Relaxed structures from a DFT study of these cases:
- WCl5 adsorbed on a full inhibitor layer of acetic acid (bound by AcOH → C2H3O2* + ½ H2; 7.4 per nm²) on bare W(110)
- the reaction [C2H3O2]* + WCl5 → Cl* + [C2H3O2]WCl4* at a full inhibitor layer of acetic acid (bound by AcOH → C2H3O2* + ½ H2; 7.4 per nm²) on bare W(110)
- the reaction WCl5 → WCl4* + Cl* at a full inhibitor layer of acetic acid (bound by AcOH → C2H3O2* + ½ H2; 7.4 per nm²) on bare W(110)
- WCl5 adsorbed on a full inhibitor layer of acetic acid (bound by AcOH → C2H3O2* + ½ H2; 7.4 per nm²), less one molecule per cell, on bare W(110)
- the reaction WCl5 → WCl4* + Cl* at a full inhibitor layer of acetic acid (bound by AcOH → C2H3O2* + ½ H2; 7.4 per nm²), less one molecule per cell, on bare W(110)
- the reaction [C2H3O2]* + WCl5 → Cl* + [C2H3O2]WCl4* at a full inhibitor layer of acetic acid (bound by AcOH → C2H3O2* + ½ H2; 7.4 per nm²), less one molecule per cell, on bare W(110)

They can include metastable forms and reference structures, such as a clean host or a free molecule. Learned potentials proposed many of the starting structures, and made any amorphous part.

A slab (C22Cl5H33O22W85, net moment 1.7 μB), relaxed in r2SCAN+rVV10 with the first 42 atoms held:
167
Lattice="12.9382 0 0 -5.9863 11.47 0 0 0 30" pbc="T T F"
W 3.862 0.273 6
W 11.586 0.819 6
W 6.373 1.365 6
W 1.159 1.912 6
W 8.883 2.458 6
W 3.669 3.004 6
W -1.545 3.55 6
W 6.179 4.096 6
W 0.965 4.643 6
W 8.69 5.189 6
W 3.476 5.735 6
W -1.738 6.281 6
W 5.986 6.827 6
W 0.772 7.374 6
W 8.497 7.92 6
W 3.283 8.466 6
W -1.931 9.012 6
W 5.793 9.558 6
W 0.579 10.104 6
W -4.635 10.651 6
W 3.09 11.197 6
W 0 0 8.235
W 7.724 0.546 8.235
W 2.51 1.092 8.235
W 10.235 1.639 8.235
W 5.021 2.185 8.235
W -0.193 2.731 8.235
W 7.531 3.277 8.235
W 2.317 3.823 8.235
W 10.042 4.37 8.235
W 4.828 4.916 8.235
W -0.386 5.462 8.235
W 7.338 6.008 8.235
W 2.124 6.554 8.235
W -3.09 7.101 8.235
W 4.635 7.647 8.235
W -0.579 8.193 8.235
W 7.145 8.739 8.235
W 1.931 9.285 8.235
W -3.283 9.832 8.235
W 4.441 10.378 8.235
W -0.772 10.924 8.235
W -1.553 3.552 10.45
W -1.929 9.011 10.446
W 3.854 0.275 10.464
W 11.587 0.813 10.458
W 6.37 1.366 10.479
W 1.159 1.917 10.46
W 8.881 2.456 10.457
W 3.673 3.014 10.47
W 6.172 4.091 10.476
W 0.973 4.64 10.463
W 8.68 5.191 10.457
W 3.482 5.731 10.469
W -1.728 6.285 10.454
W 5.976 6.823 10.475
W 0.777 7.37 10.476
W 8.499 7.92 10.455
W 3.282 8.463 10.466
W 5.797 9.563 10.474
W 0.578 10.106 10.457
W -4.629 10.652 10.46
W 3.09 11.195 10.451
W -0.212 2.736 12.635
W 10.038 4.367 12.638
W -0.758 10.889 12.646
W 12.923 0.025 12.668
W 7.727 0.525 12.676
W 2.527 1.077 12.673
W 10.194 1.658 12.664
W 5.024 2.18 12.692
W 7.512 3.268 12.676
W 2.293 3.83 12.693
W -0.398 5.473 12.657
W 7.361 5.979 12.661
W 2.14 6.544 12.683
W -3.092 7.121 12.651
W 4.667 7.655 12.677
W -0.581 8.185 12.682
W 7.155 8.765 12.658
W 1.97 9.26 12.658
W -3.292 9.825 12.682
W 4.44 10.404 12.68
W 4.81 4.928 12.792
O 12.702 0.012 14.725
O 7.499 0.251 14.735
O 2.534 0.817 14.739
O 10.159 1.949 14.725
O -0.109 2.848 14.694
O 7.329 3.11 14.732
O 1.965 3.631 14.733
O 9.978 4.162 14.697
O 4.79 4.981 14.734
O -0.427 5.682 14.713
O 7.665 6.072 14.692
O -3.254 6.98 14.695
O -0.62 7.898 14.745
O 6.964 8.684 14.714
O 2.05 9.02 14.709
O -3.261 10.071 14.73
O 4.645 10.673 14.741
O -0.554 10.904 14.688
O 5.282 2.246 14.76
O 2.252 6.811 14.758
O 4.909 7.847 14.753
C 10.013 3.059 15.32
C 0.923 3.224 15.326
C 8.67 6.522 15.312
C -0.587 6.777 15.337
C 2.269 7.941 15.341
C -3.316 11.178 15.344
C 0.52 11.175 15.309
C 5.637 11.199 15.334
C 6.329 2.644 15.364
C 5.931 8.303 15.353
C 4.856 5.072 16.048
H 3.564 3.463 16.512
H 2.799 5.032 16.489
O 5.804 5.563 16.628
C 0.586 10.783 16.738
C 11.53 0.078 16.78
C 6.42 2.537 16.848
C 9.858 3.095 16.801
C 0.879 3.16 16.818
C 3.699 4.504 16.797
C 8.699 6.551 16.8
C -0.714 6.71 16.82
C 2.56 8.027 16.797
C 5.935 8.438 16.837
H 0.306 9.733 16.801
C -3.224 11.18 16.832
H 11.646 1.156 16.858
H 3.012 8.989 17.021
H 7.239 1.87 17.114
H -0.086 2.789 17.145
H 9.02 3.742 17.053
H -1.369 5.882 17.084
H 3.22 7.222 17.109
H 8.907 7.573 17.124
H 1.585 10.933 17.136
H 3.342 0.568 17.173
H 9.688 2.103 17.206
H 1.663 2.498 17.186
H 9.525 5.935 17.15
H 7.764 6.194 17.214
H -1.093 7.643 17.23
H 6.862 8.898 17.165
H 5.088 9.035 17.166
H -2.772 10.258 17.19
H 4.587 11.256 17.208
H 5.498 2.158 17.281
H 6.644 3.514 17.275
H 10.755 3.524 17.257
H 1.054 4.143 17.254
H 0.26 6.495 17.265
H 5.827 7.456 17.291
H 6.355 11.093 17.344
H -4.229 11.269 17.253
H -0.137 11.338 17.339
H 1.649 7.972 17.394
H 3.873 4.603 17.867
Cl 8.698 0.805 19.329
Cl 0.23 8.905 19.571
Cl 3.409 9.232 20.064
Cl 5.6 0.539 20.188
W 1.519 10.618 20.37
Cl 1.636 10.683 22.583

A slab (C22Cl5H33O22W85, net moment 1.7 μB), relaxed in r2SCAN+rVV10 with the first 42 atoms held:
167
Lattice="12.9382 0 0 -5.9863 11.47 0 0 0 30" pbc="T T F"
W 3.862 0.273 6
W 11.586 0.819 6
W 6.373 1.365 6
W 1.159 1.912 6
W 8.883 2.458 6
W 3.669 3.004 6
W -1.545 3.55 6
W 6.179 4.096 6
W 0.965 4.643 6
W 8.69 5.189 6
W 3.476 5.735 6
W -1.738 6.281 6
W 5.986 6.827 6
W 0.772 7.374 6
W 8.497 7.92 6
W 3.283 8.466 6
W -1.931 9.012 6
W 5.793 9.558 6
W 0.579 10.104 6
W -4.635 10.651 6
W 3.09 11.197 6
W 0 0 8.235
W 7.724 0.546 8.235
W 2.51 1.092 8.235
W 10.235 1.639 8.235
W 5.021 2.185 8.235
W -0.193 2.731 8.235
W 7.531 3.277 8.235
W 2.317 3.823 8.235
W 10.042 4.37 8.235
W 4.828 4.916 8.235
W -0.386 5.462 8.235
W 7.338 6.008 8.235
W 2.124 6.554 8.235
W -3.09 7.101 8.235
W 4.635 7.647 8.235
W -0.579 8.193 8.235
W 7.145 8.739 8.235
W 1.931 9.285 8.235
W -3.283 9.832 8.235
W 4.441 10.378 8.235
W -0.772 10.924 8.235
W -1.553 3.553 10.449
W -1.928 9.012 10.447
W 3.855 0.275 10.463
W 11.587 0.813 10.458
W 6.37 1.366 10.479
W 1.159 1.918 10.459
W 8.882 2.456 10.458
W 3.673 3.014 10.469
W 6.172 4.091 10.476
W 0.973 4.64 10.463
W 8.68 5.191 10.457
W 3.482 5.731 10.469
W -1.728 6.286 10.454
W 5.976 6.823 10.475
W 0.777 7.371 10.477
W 8.499 7.92 10.456
W 3.282 8.463 10.467
W 5.796 9.563 10.474
W 0.579 10.106 10.457
W -4.629 10.652 10.46
W 3.089 11.195 10.452
W -0.211 2.736 12.635
W 10.038 4.369 12.638
W -0.758 10.89 12.647
W 12.923 0.026 12.665
W 7.728 0.524 12.677
W 2.528 1.08 12.672
W 10.195 1.659 12.663
W 5.025 2.179 12.692
W 7.513 3.268 12.674
W 2.293 3.83 12.692
W -0.397 5.473 12.657
W 7.361 5.978 12.662
W 2.142 6.544 12.683
W -3.093 7.121 12.651
W 4.667 7.656 12.678
W -0.581 8.187 12.682
W 7.154 8.764 12.658
W 1.971 9.258 12.661
W -3.291 9.827 12.682
W 4.44 10.403 12.68
W 4.811 4.927 12.792
O 12.703 0.012 14.722
O 7.501 0.247 14.736
O 2.528 0.821 14.737
O 10.159 1.951 14.725
O -0.108 2.85 14.695
O 7.334 3.108 14.731
O 1.962 3.641 14.731
O 9.979 4.164 14.696
O 4.791 4.981 14.734
O -0.43 5.685 14.714
O 7.663 6.068 14.693
O -3.258 6.981 14.696
O -0.624 7.9 14.744
O 6.966 8.684 14.713
O 2.051 9.014 14.712
O -3.264 10.075 14.731
O 4.646 10.675 14.741
O -0.554 10.903 14.687
O 5.288 2.243 14.761
O 2.254 6.805 14.759
O 4.911 7.851 14.753
C 10.013 3.061 15.319
C 0.921 3.234 15.326
C 8.667 6.521 15.313
C -0.595 6.779 15.336
C 2.27 7.935 15.343
C -3.329 11.182 15.343
C 0.521 11.169 15.309
C 5.639 11.202 15.332
C 6.336 2.639 15.363
C 5.932 8.307 15.353
C 4.863 5.052 16.048
H 3.59 3.404 16.442
H 2.828 4.972 16.561
O 5.79 5.581 16.63
C 0.586 10.77 16.735
C 11.534 0.083 16.777
H 11.636 1.163 16.85
C 6.432 2.532 16.848
C 9.862 3.098 16.801
C 0.871 3.194 16.819
C 3.737 4.422 16.796
C 8.693 6.552 16.8
C -0.736 6.717 16.819
C 2.563 8.019 16.8
C 5.936 8.448 16.836
H 0.27 9.73 16.798
C -3.254 11.194 16.832
H 3.037 8.972 17.018
H 7.255 1.867 17.11
H -0.068 2.76 17.147
H 9.039 3.761 17.057
H -1.344 5.854 17.083
H 3.206 7.201 17.116
H 8.872 7.58 17.123
H 1.594 10.886 17.125
H 3.426 0.498 17.163
H 9.674 2.109 17.204
H 1.7 2.607 17.212
H 0.962 4.2 17.228
H 9.535 5.961 17.155
H 7.766 6.174 17.213
H -1.173 7.63 17.213
H 6.862 8.915 17.162
H 5.087 9.043 17.163
H -2.937 10.226 17.213
H 4.597 11.252 17.211
H -4.238 11.441 17.24
H 5.513 2.15 17.283
H 6.654 3.509 17.274
H 10.769 3.507 17.255
H 0.243 6.567 17.279
H 5.833 7.468 17.296
H 6.369 11.111 17.338
H -0.11 11.347 17.345
H 1.65 7.99 17.397
H 3.947 4.452 17.863
Cl 8.745 0.725 19.3
Cl 0.188 8.911 19.569
Cl 3.37 9.145 20.103
Cl 5.642 0.567 20.169
W 1.519 10.59 20.367
Cl 1.624 10.684 22.58

A slab (C20Cl5H30O20W85, net moment 1.8 μB), relaxed in r2SCAN+rVV10 with the first 42 atoms held:
160
Lattice="12.9382 0 0 -5.9863 11.47 0 0 0 30" pbc="T T F"
W 3.862 0.273 6
W 11.586 0.819 6
W 6.373 1.365 6
W 1.159 1.912 6
W 8.883 2.458 6
W 3.669 3.004 6
W -1.545 3.55 6
W 6.179 4.096 6
W 0.965 4.643 6
W 8.69 5.189 6
W 3.476 5.735 6
W -1.738 6.281 6
W 5.986 6.827 6
W 0.772 7.374 6
W 8.497 7.92 6
W 3.283 8.466 6
W -1.931 9.012 6
W 5.793 9.558 6
W 0.579 10.104 6
W -4.635 10.651 6
W 3.09 11.197 6
W 0 0 8.235
W 7.724 0.546 8.235
W 2.51 1.092 8.235
W 10.235 1.639 8.235
W 5.021 2.185 8.235
W -0.193 2.731 8.235
W 7.531 3.277 8.235
W 2.317 3.823 8.235
W 10.042 4.37 8.235
W 4.828 4.916 8.235
W -0.386 5.462 8.235
W 7.338 6.008 8.235
W 2.124 6.554 8.235
W -3.09 7.101 8.235
W 4.635 7.647 8.235
W -0.579 8.193 8.235
W 7.145 8.739 8.235
W 1.931 9.285 8.235
W -3.283 9.832 8.235
W 4.441 10.378 8.235
W -0.772 10.924 8.235
W 5.973 6.812 10.449
W 3.858 0.273 10.467
W 11.592 0.816 10.469
W 6.375 1.364 10.484
W 1.156 1.919 10.471
W 8.888 2.456 10.465
W 3.67 3.005 10.459
W -1.552 3.547 10.466
W 6.179 4.088 10.466
W 0.968 4.639 10.467
W 8.683 5.189 10.46
W 3.477 5.734 10.468
W -1.735 6.284 10.462
W 0.772 7.369 10.48
W 8.495 7.923 10.456
W 3.278 8.465 10.464
W -1.928 9.015 10.451
W 5.798 9.562 10.463
W 0.578 10.109 10.465
W -4.619 10.671 10.453
W 3.093 11.193 10.457
W 7.155 8.749 12.534
W 12.93 0.001 12.683
W 7.735 0.534 12.688
W 2.528 1.079 12.681
W 10.218 1.647 12.678
W 5.012 2.2 12.687
W -0.179 2.724 12.68
W 7.512 3.293 12.674
W 2.316 3.838 12.691
W 10.035 4.357 12.672
W 4.812 4.938 12.684
W -0.413 5.467 12.668
W 7.345 6.01 12.656
W 2.117 6.551 12.678
W -3.107 7.115 12.651
W 4.677 7.653 12.664
W -0.591 8.19 12.688
W 1.957 9.268 12.667
W -3.293 9.831 12.689
W 4.449 10.367 12.685
W -0.758 10.899 12.664
O 2.508 0.82 14.74
O 10.247 1.9 14.738
O 0.041 2.857 14.747
O 7.299 3.226 14.734
O 2.1 3.705 14.745
O 9.996 4.112 14.744
O 4.895 5.235 14.742
O -0.467 5.677 14.72
O 7.541 6.286 14.729
O -3.29 6.985 14.708
O 1.969 9.035 14.727
O -3.296 10.073 14.743
O 4.626 10.512 14.74
O -0.557 10.975 14.713
O 7.492 0.339 14.761
O 5.234 2.396 14.753
O 2.145 6.817 14.759
O 4.799 7.461 14.752
O -0.664 7.892 14.754
O 6.72 11.267 14.759
C 6.246 2.875 15.349
C 10.11 3.004 15.349
C 8.589 6.682 15.331
C -0.649 6.768 15.345
C 2.101 7.94 15.35
C 0.491 11.319 15.342
C 1.078 3.27 15.354
C 4.896 6.347 15.353
C 5.653 10.918 15.359
C -3.364 11.184 15.355
C 6.227 3.028 16.832
C 10.091 2.971 16.84
C 1.086 3.235 16.845
C 5.033 6.328 16.839
C -0.845 6.689 16.82
C 8.552 6.847 16.806
C 2.219 8.003 16.836
C 5.623 10.94 16.848
C 0.482 11.118 16.818
C -3.318 11.179 16.84
H -1.639 5.974 17.033
H 0.155 10.099 17.022
H 6.675 3.981 17.102
H 6.021 5.95 17.094
H 7.694 7.457 17.087
H 3.023 8.694 17.094
H 12.239 0.267 17.238
H 2.944 0.686 17.231
H 0.907 2.214 17.187
H 9.378 2.216 17.175
H 11.076 2.669 17.201
H 5.212 2.96 17.214
H 2.04 3.583 17.235
H 0.278 3.859 17.229
H -3.485 7.321 17.177
H -1.1 7.655 17.249
H 6.02 9.995 17.231
H -2.614 10.424 17.186
H -4.301 10.911 17.239
H 4.6 11.052 17.2
H 5.723 0.297 17.282
H 6.839 2.25 17.291
H 9.835 3.941 17.259
H 4.302 5.643 17.27
H 8.434 5.882 17.305
H 0.06 6.309 17.297
H 2.411 7.023 17.26
H 4.919 7.322 17.261
H 1.301 8.403 17.266
H 1.462 11.298 17.254
Cl 7.539 8.979 19.351
Cl -1.336 9.392 19.42
Cl -3.116 6.756 20.059
W -3.376 9.094 20.408
Cl -3.626 11.439 20.463
Cl -3.392 8.883 22.624

A slab (C20Cl5H30O20W85, net moment 1.8 μB), relaxed in r2SCAN+rVV10 with the first 42 atoms held:
160
Lattice="12.9382 0 0 -5.9863 11.47 0 0 0 30" pbc="T T F"
W 3.862 0.273 6
W 11.586 0.819 6
W 6.373 1.365 6
W 1.159 1.912 6
W 8.883 2.458 6
W 3.669 3.004 6
W -1.545 3.55 6
W 6.179 4.096 6
W 0.965 4.643 6
W 8.69 5.189 6
W 3.476 5.735 6
W -1.738 6.281 6
W 5.986 6.827 6
W 0.772 7.374 6
W 8.497 7.92 6
W 3.283 8.466 6
W -1.931 9.012 6
W 5.793 9.558 6
W 0.579 10.104 6
W -4.635 10.651 6
W 3.09 11.197 6
W 0 0 8.235
W 7.724 0.546 8.235
W 2.51 1.092 8.235
W 10.235 1.639 8.235
W 5.021 2.185 8.235
W -0.193 2.731 8.235
W 7.531 3.277 8.235
W 2.317 3.823 8.235
W 10.042 4.37 8.235
W 4.828 4.916 8.235
W -0.386 5.462 8.235
W 7.338 6.008 8.235
W 2.124 6.554 8.235
W -3.09 7.101 8.235
W 4.635 7.647 8.235
W -0.579 8.193 8.235
W 7.145 8.739 8.235
W 1.931 9.285 8.235
W -3.283 9.832 8.235
W 4.441 10.378 8.235
W -0.772 10.924 8.235
W 5.972 6.811 10.45
W 3.858 0.272 10.467
W 11.592 0.816 10.469
W 6.376 1.364 10.484
W 1.156 1.919 10.469
W 8.887 2.456 10.466
W 3.67 3.006 10.458
W -1.553 3.547 10.466
W 6.18 4.088 10.467
W 0.966 4.639 10.466
W 8.683 5.189 10.462
W 3.477 5.735 10.467
W -1.736 6.284 10.462
W 0.77 7.371 10.48
W 8.495 7.923 10.457
W 3.278 8.465 10.463
W -1.928 9.014 10.451
W 5.799 9.561 10.464
W 0.578 10.108 10.465
W -4.618 10.671 10.454
W 3.094 11.194 10.456
W 7.155 8.75 12.535
W 12.931 0.001 12.683
W 7.739 0.536 12.685
W 2.527 1.079 12.678
W 10.219 1.647 12.679
W 5.011 2.201 12.686
W -0.179 2.724 12.68
W 7.509 3.294 12.68
W 2.315 3.838 12.688
W 10.033 4.358 12.673
W 4.811 4.939 12.684
W -0.416 5.466 12.666
W 7.343 6.01 12.66
W 2.115 6.55 12.678
W -3.108 7.117 12.655
W 4.677 7.654 12.667
W -0.59 8.189 12.69
W 1.958 9.267 12.669
W -3.291 9.831 12.691
W 4.45 10.367 12.687
W -0.754 10.897 12.663
O 2.518 0.826 14.732
O 10.253 1.9 14.738
O 0.041 2.858 14.746
O 7.286 3.224 14.741
O 2.099 3.708 14.74
O 9.995 4.111 14.746
O 4.886 5.231 14.741
O -0.47 5.672 14.718
O 7.535 6.29 14.732
O -3.298 6.993 14.715
O 1.966 9.03 14.729
O -3.278 10.08 14.743
O 4.632 10.509 14.741
O -0.541 10.975 14.711
O 7.507 0.341 14.753
O 5.225 2.387 14.752
O 2.139 6.812 14.758
O 4.793 7.458 14.755
O -0.667 7.886 14.754
O 6.726 11.259 14.76
C 8.581 6.688 15.337
C -0.656 6.761 15.343
C 0.509 11.319 15.337
C 6.235 2.86 15.354
C 10.118 3.004 15.35
C 1.076 3.278 15.351
C 4.885 6.341 15.354
C 2.092 7.935 15.352
C 5.664 10.903 15.36
C -3.338 11.194 15.351
C 6.221 2.986 16.841
C 10.11 2.97 16.841
C 1.081 3.26 16.842
C 5.014 6.317 16.84
C -0.868 6.679 16.815
C 8.541 6.847 16.814
C 2.194 7.991 16.84
C 5.639 10.891 16.85
C 0.515 11.108 16.81
C -3.265 11.203 16.833
H -1.665 5.963 17.015
H 0.195 10.087 17.006
H 6.599 3.967 17.122
H 6.007 5.954 17.096
H 7.679 7.452 17.099
H 2.99 8.688 17.11
H 2.992 0.717 17.207
H 0.901 2.244 17.198
H 9.345 2.269 17.179
H 11.072 2.594 17.195
H 5.222 2.833 17.243
H 2.033 3.616 17.227
H 0.27 3.889 17.215
H -3.498 7.324 17.187
H -1.127 7.643 17.242
H 5.914 9.892 17.202
H -2.547 10.458 17.175
H 4.635 11.111 17.207
H 1.5 11.285 17.235
H 12.344 0.125 17.263
H 5.762 0.28 17.291
H 6.9 2.252 17.275
H 9.925 3.954 17.264
H 4.293 5.619 17.265
H 8.429 5.876 17.304
H 0.031 6.298 17.303
H 2.39 7.01 17.26
H 4.883 7.307 17.266
H 1.27 8.381 17.264
H -4.237 10.929 17.253
Cl 7.775 9.214 19.338
Cl -1.072 9.351 19.385
Cl -3.032 6.87 20.087
Cl 2.785 0.12 20.349
W -3.128 9.226 20.376
Cl -3.152 9.088 22.597

A slab (C20Cl5H30O20W85, net moment 2 μB), relaxed in r2SCAN+rVV10 with the first 42 atoms held:
160
Lattice="12.9382 0 0 -5.9863 11.47 0 0 0 30" pbc="T T F"
W 3.862 0.273 6
W 11.586 0.819 6
W 6.373 1.365 6
W 1.159 1.912 6
W 8.883 2.458 6
W 3.669 3.004 6
W -1.545 3.55 6
W 6.179 4.096 6
W 0.965 4.643 6
W 8.69 5.189 6
W 3.476 5.735 6
W -1.738 6.281 6
W 5.986 6.827 6
W 0.772 7.374 6
W 8.497 7.92 6
W 3.283 8.466 6
W -1.931 9.012 6
W 5.793 9.558 6
W 0.579 10.104 6
W -4.635 10.651 6
W 3.09 11.197 6
W 0 0 8.235
W 7.724 0.546 8.235
W 2.51 1.092 8.235
W 10.235 1.639 8.235
W 5.021 2.185 8.235
W -0.193 2.731 8.235
W 7.531 3.277 8.235
W 2.317 3.823 8.235
W 10.042 4.37 8.235
W 4.828 4.916 8.235
W -0.386 5.462 8.235
W 7.338 6.008 8.235
W 2.124 6.554 8.235
W -3.09 7.101 8.235
W 4.635 7.647 8.235
W -0.579 8.193 8.235
W 7.145 8.739 8.235
W 1.931 9.285 8.235
W -3.283 9.832 8.235
W 4.441 10.378 8.235
W -0.772 10.924 8.235
W -1.934 9.015 10.446
W 3.855 0.28 10.469
W 11.594 0.821 10.461
W 6.376 1.361 10.476
W 1.173 1.943 10.462
W 8.896 2.45 10.469
W 3.665 2.999 10.459
W -1.544 3.551 10.483
W 6.185 4.086 10.46
W 0.962 4.637 10.466
W 8.687 5.192 10.464
W 3.472 5.726 10.466
W -1.736 6.279 10.462
W 5.984 6.83 10.463
W 0.771 7.369 10.479
W 8.493 7.917 10.455
W 3.279 8.467 10.466
W 5.784 9.544 10.46
W 0.581 10.109 10.461
W -4.632 10.66 10.463
W 3.093 11.193 10.454
W 0.007 0.042 12.527
W 4.842 4.921 12.643
W 7.736 0.524 12.69
W 2.532 1.086 12.718
W 10.218 1.62 12.695
W 5.021 2.174 12.672
W -0.19 2.745 12.72
W 7.51 3.283 12.657
W 2.329 3.817 12.748
W 10.027 4.365 12.676
W -0.425 5.476 12.681
W 7.346 6.025 12.67
W 2.104 6.555 12.672
W -3.119 7.109 12.656
W 4.657 7.63 12.661
W -0.6 8.197 12.664
W 7.104 8.792 12.671
W 1.966 9.278 12.664
W -3.293 9.824 12.659
W 4.493 10.356 12.695
W -0.747 10.903 12.657
O 10.087 1.873 14.733
O 5.227 2.345 14.724
O 7.264 3.223 14.718
O 9.891 4.091 14.745
O 5.007 5.173 14.681
O -0.524 5.734 14.711
O 7.543 6.24 14.749
O 2.086 6.855 14.74
O -3.311 6.999 14.716
O -0.683 7.95 14.723
O 1.965 9.072 14.721
O -3.219 9.977 14.702
O -0.545 10.957 14.713
O 7.494 0.344 14.758
O 2.555 0.717 14.782
O -0.272 2.925 14.779
O 4.7 7.367 14.761
O 6.87 9.14 14.756
O 4.889 10.221 14.775
Cl 2.453 3.86 15.044
C 6.212 2.861 15.33
C 9.86 2.969 15.337
C 4.837 6.242 15.334
C 8.576 6.674 15.343
C -0.698 6.829 15.323
C 2.056 7.97 15.339
C 0.497 11.319 15.34
C 5.864 9.65 15.35
C -3.252 11.067 15.35
H 0.113 0.523 15.483
C -0.127 2.565 15.957
C -0.146 1.135 16.347
H 11.775 0.884 16.659
C 9.552 2.899 16.789
C 6.141 3.043 16.807
C 4.783 6.123 16.819
C -0.925 6.774 16.788
C 8.565 6.831 16.826
C 2.132 8.014 16.827
C 5.866 9.587 16.845
C -3.095 10.982 16.829
C 0.495 11.145 16.821
O -0.098 3.452 16.914
H 9.056 1.954 17.004
H -1.662 6.006 17.01
H 0.165 10.132 17.048
H -2.262 10.316 17.049
H 5.106 3.019 17.145
H 8.927 3.737 17.085
H 6.615 3.984 17.075
H 4.076 5.334 17.087
H -3.83 7.736 17.098
H 2.952 8.673 17.119
H 0.539 0.959 17.176
H 5.761 5.817 17.188
H 7.547 6.878 17.202
H 2.267 7.022 17.246
H -1.25 7.738 17.174
H 1.219 8.445 17.232
H 5.863 8.543 17.152
H 6.784 10.026 17.239
H 1.481 11.323 17.242
H 5.751 0.348 17.272
H 3.036 0.493 17.274
H 6.706 2.258 17.309
H 9.077 5.988 17.298
H -0.011 6.467 17.299
H 4.497 7.053 17.294
H 5.003 10.101 17.262
H -3.988 10.523 17.262
H 10.462 2.963 17.386
Cl 2.587 2.772 18.238
W 0.428 3.635 18.774
Cl -1.706 4.532 19.324
Cl 1.439 5.535 19.513
Cl 0.079 1.901 20.172
